Relaxed structures: Pm-3m Ni3Ge(111) on R-3m Bi2Se3(0001)

3 cells of Ni3Ge(111) on 4 of Bi2Se3(0001), with [11-2] along [1-210]; the film is strained by −3.9% and −3.9% in the plane and +3.0% along its normal. The learned potential PET-MAD placed the film on the substrate, for up to three pairs of terminations. DFT then relaxed up to 6 Å on each side of the interface, with the rest of the substrate held and the rest of the film rigid, and the same atoms of each slab alone.

The interface (24 Bi, 18 Ge, 54 Ni and 36 Se atoms), relaxed in r2SCAN+rVV10:
132
Lattice="8.2951 0 0 -4.1476 7.1838 0 0 0 53.76" pbc="T T F"
Se 0.008 0.007 7.269
Se 4.156 0.007 7.269
Se -2.066 3.599 7.269
Se 2.082 3.599 7.269
Bi 2.08 1.204 8.808
Bi 6.228 1.204 8.808
Bi 0.006 4.795 8.808
Bi 4.154 4.795 8.808
Se 0.005 2.398 10.745
Se 4.153 2.398 10.745
Se -2.069 5.99 10.745
Se 2.079 5.99 10.745
Bi 0 0 12.664
Bi 4.148 0 12.664
Bi -2.074 3.592 12.664
Bi 2.074 3.592 12.664
Se 2.074 1.197 14.222
Se 6.221 1.197 14.222
Se 0 4.789 14.222
Se 4.148 4.789 14.222
Se 0 2.395 16.969
Se 4.148 2.395 16.969
Se -2.074 5.986 16.969
Se 2.074 5.986 16.969
Bi 0 0 18.528
Bi 4.148 0 18.528
Bi -2.074 3.592 18.528
Bi 2.074 3.592 18.528
Se 2.074 1.197 20.463
Se 6.221 1.197 20.463
Se 0 4.789 20.463
Se 4.148 4.789 20.463
Bi 0 2.395 22.399
Bi 4.148 2.395 22.399
Bi -2.074 5.986 22.399
Bi 2.074 5.986 22.399
Se 0 0 23.957
Se 4.148 0 23.957
Se -2.074 3.592 23.957
Se 2.074 3.592 23.957
Se 2.074 1.197 26.704
Se 6.221 1.197 26.704
Se 0 4.789 26.704
Se 4.148 4.789 26.704
Bi 0 2.395 28.263
Bi 4.148 2.395 28.263
Bi -2.074 5.986 28.263
Bi 2.074 5.986 28.263
Se 6.137 3.471 30.226
Se 2.011 3.737 30.244
Se -4.005 7.183 30.244
Se -0.013 7.181 30.244
Bi 2.129 1.405 32.104
Bi -0.258 4.769 32.104
Bi 4.15 4.839 32.134
Bi 6.334 1.004 32.157
Se -0.019 2.398 33.786
Se 4.553 2.4 33.813
Se 1.816 5.588 33.836
Se -2.265 6.381 33.825
Ni 0.679 1.212 35.947
Ni 4.814 1.199 35.913
Ni 0.678 3.588 35.932
Ni 4.82 3.597 35.878
Ni 2.765 4.803 35.883
Ni 0.69 6.008 35.929
Ni 4.837 5.979 35.878
Ni -1.378 7.174 35.931
Ni -1.38 2.398 35.951
Ge 6.929 0.041 36.105
Ge 2.713 2.398 36.108
Ge -1.37 4.752 36.109
Ge 1.372 0.007 38.038
Ge 5.528 2.4 38.032
Ni 3.454 3.608 38.043
Ge 1.377 4.787 38.033
Ni 5.512 4.79 38.044
Ni 3.461 5.981 38.045
Ni 5.516 0.008 38.057
Ni -0.692 1.215 38.106
Ni 3.454 1.191 38.06
Ni 1.362 2.396 38.106
Ni -0.686 3.585 38.106
Ni -0.689 5.997 38.059
Ni 4.141 2.398 40.133
Ni 2.072 3.599 40.144
Ni 6.209 3.597 40.143
Ni -2.081 5.988 40.132
Ni 2.068 5.989 40.13
Ni 4.143 7.179 40.144
Ge 4.141 0.002 40.191
Ni 2.073 1.195 40.151
Ni 6.208 1.199 40.151
Ge -0.007 2.397 40.212
Ni -0.004 4.797 40.151
Ge 4.141 4.79 40.189
Ge 6.905 0.001 42.248
Ni 0.685 1.198 42.25
Ni 4.832 1.199 42.25
Ge 2.758 2.396 42.248
Ni 0.684 3.594 42.25
Ni 4.832 3.593 42.25
Ge -1.39 4.79 42.248
Ni 0.685 5.988 42.25
Ni 4.832 5.988 42.25
Ni 2.758 0 42.251
Ni 6.905 2.395 42.251
Ni 2.758 4.79 42.251
Ge 1.374 0.002 44.34
Ni 5.513 0.003 44.327
Ni -0.694 1.206 44.326
Ni 3.452 1.191 44.326
Ni 1.366 2.397 44.327
Ge 5.522 2.397 44.34
Ni -0.695 3.586 44.326
Ni 3.454 3.601 44.326
Ge 1.374 4.791 44.34
Ni 5.513 4.792 44.327
Ni -0.694 5.995 44.326
Ni 3.452 5.98 44.326
Ni 8.289 0.003 46.368
Ni 2.066 1.201 46.368
Ni 6.214 1.201 46.368
Ni 4.141 2.397 46.368
Ni 2.066 3.596 46.368
Ni 6.214 3.596 46.368
Ni -0.007 4.792 46.368
Ni -2.081 5.99 46.368
Ni 2.066 5.99 46.368
Ge 4.14 0.004 46.546
Ge -0.007 2.399 46.546
Ge 4.14 4.793 46.546

The strained slab of Pm-3m Ni3Ge(111) alone (18 Ge and 54 Ni atoms), relaxed in r2SCAN+rVV10:
72
Lattice="8.2951 0 0 -4.1476 7.1838 0 0 0 24" pbc="T T F"
Ge 2.76 2.39 6.585
Ge -1.388 4.785 6.585
Ge 2.76 7.179 6.585
Ni 2.763 -0.001 6.818
Ni 0.687 1.198 6.818
Ni 4.838 1.2 6.808
Ni 6.911 2.394 6.819
Ni 0.69 3.595 6.807
Ni 4.835 3.592 6.819
Ni 2.763 4.788 6.818
Ni -3.457 5.99 6.807
Ni 0.687 5.987 6.818
Ge 1.382 0.003 8.853
Ni 5.532 0.003 8.864
Ni 3.455 1.202 8.864
Ni 7.598 1.191 8.863
Ni 1.385 2.397 8.864
Ge 5.53 2.397 8.853
Ni -0.693 3.597 8.864
Ni 3.451 3.586 8.863
Ni -2.763 4.792 8.864
Ge 1.382 4.792 8.853
Ni -0.697 5.98 8.863
Ni 3.455 5.991 8.864
Ge 4.147 0.002 10.946
Ge -0.001 2.397 10.946
Ge 4.147 4.792 10.946
Ni 0.002 0.003 10.953
Ni 2.074 1.2 10.952
Ni 6.219 1.202 10.953
Ni 4.15 2.398 10.953
Ni -2.074 3.595 10.952
Ni 2.072 3.597 10.953
Ni 0.002 4.792 10.953
Ni -2.076 5.992 10.953
Ni 2.074 5.99 10.951
Ni 2.763 0 13.045
Ge 6.911 0.001 13.043
Ni 0.69 1.198 13.044
Ni 4.837 1.199 13.044
Ge 2.763 2.396 13.043
Ni 6.91 2.395 13.045
Ni 0.689 3.593 13.044
Ni 4.837 3.593 13.044
Ge -1.385 4.79 13.043
Ni 2.763 4.789 13.045
Ni 0.69 5.987 13.044
Ni 4.837 5.988 13.044
Ge 1.379 0.002 15.135
Ni 5.518 0.002 15.121
Ni -0.689 1.206 15.12
Ni 3.457 1.191 15.12
Ni 1.371 2.397 15.121
Ge 5.527 2.396 15.135
Ni -0.69 3.586 15.12
Ni 3.459 3.6 15.12
Ge 1.379 4.791 15.135
Ni 5.518 4.792 15.121
Ni -0.689 5.995 15.12
Ni 3.457 5.98 15.12
Ni -0.002 0.002 17.162
Ni 2.071 1.201 17.163
Ni 6.219 1.201 17.163
Ni 4.146 2.397 17.162
Ni -2.076 3.596 17.163
Ni 2.071 3.595 17.163
Ni -0.002 4.792 17.162
Ni -2.076 5.99 17.163
Ni 2.071 5.99 17.163
Ge 4.145 0.004 17.341
Ge -0.002 2.398 17.341
Ge 4.145 4.793 17.341
